Relaxed point defects in Sc3V6C8 (R-3c)

Each is one defect in a periodic cell, named by the atoms that it adds and removes. Nearby atoms may have rearranged, and its site needn't be the most stable one. Unless it was free, the lattice is the bulk crystal's, which may come from another functional.

One interstitial He atom (C48HeSc18V36), relaxed in r2SCAN with the lattice free:
103
Lattice="7.9715 4.6025 -0.0003 -7.9715 4.6025 -0.0004 0 -3.0695 15.2617" pbc="T T T"
Sc -2.648 1.523 0.078
Sc 2.667 1.525 0.078
Sc 0.007 6.128 0.078
C -0.916 1.523 1.471
C -3.515 3.026 1.466
C 1.8 3.026 1.47
C -6.173 4.625 1.467
C -0.859 4.627 1.471
C 4.456 4.625 1.468
C -3.572 6.127 1.468
C 1.743 6.127 1.466
C -0.859 7.629 1.468
V 0.656 1.529 2.49
V -1.64 3.265 2.491
V 3.676 3.263 2.489
V -4.305 4.384 2.487
V 1.011 4.385 2.489
V 6.324 4.384 2.489
V -2.002 6.133 2.49
V 3.313 6.132 2.488
V 1.018 7.866 2.488
C 0.01 -0.011 3.798
C -5.306 3.057 3.801
C 0.01 3.059 3.802
C 5.321 3.059 3.802
C -2.65 4.591 3.797
C 2.666 4.594 3.798
V 0.656 1.519 5.109
V -6.961 3.265 5.109
V -1.648 3.266 5.11
V 3.667 3.267 5.111
V -4.296 4.387 5.11
V 1.018 4.387 5.111
V 6.331 4.386 5.108
V -2.002 6.12 5.109
V 3.313 6.12 5.111
C 1.8 0.022 6.129
C -0.916 1.525 6.128
C 4.4 1.523 6.131
C -3.516 3.026 6.131
C 1.798 3.025 6.132
C 7.113 3.023 6.128
C -0.859 4.624 6.131
C 4.456 4.624 6.133
C 1.743 6.126 6.133
Sc -2.648 1.525 7.521
Sc 2.667 1.523 7.521
Sc 0.007 6.125 7.52
Sc -5.304 3.058 7.611
Sc 0.007 3.059 7.611
Sc 5.323 3.056 7.611
Sc 0.009 -0.011 7.694
Sc -2.649 4.592 7.702
Sc 2.666 4.593 7.702
C -1.714 -0.01 9.08
C -4.439 1.489 9.093
C 0.87 1.481 9.079
C -7.102 3.1 9.079
C -1.784 3.093 9.094
C 3.531 3.092 9.093
C -4.379 4.593 9.095
C 0.933 4.592 9.093
C -1.783 6.091 9.094
V -3.255 -0.006 10.1
V 2.028 -0.006 10.119
V -1.004 1.737 10.118
V 4.309 1.735 10.115
V -6.335 1.765 10.1
V -3.654 2.843 10.115
V 1.643 2.815 10.099
V 6.973 2.842 10.118
V -0.631 4.598 10.115
C -2.646 1.516 11.432
C 2.657 1.525 11.432
C -5.314 3.055 11.429
C 0.014 3.051 11.429
C 5.326 3.065 11.429
He 2.665 4.592 11.43
C 0.014 6.132 11.432
V -1.005 -1.759 12.742
V 2.028 -0.016 12.742
V -0.998 1.739 12.742
V 4.318 1.738 12.746
V -3.662 2.846 12.746
V -0.631 4.585 12.745
V -3.255 -0.015 12.761
V -6.329 1.766 12.762
V 1.637 2.816 12.761
C 0.87 -1.503 13.782
C -1.714 -0.012 13.781
C 3.592 -0.012 13.766
C -4.44 1.489 13.767
C 0.87 1.481 13.781
C 6.188 1.488 13.766
C -1.783 3.092 13.766
C 3.532 3.091 13.767
C 0.933 4.591 13.768
Sc 0.008 -0.011 15.167
Sc -2.649 1.525 15.25
Sc 2.668 1.523 15.249
Sc -2.649 4.591 15.159
Sc 2.666 4.591 15.158
Sc 0.007 6.124 15.249
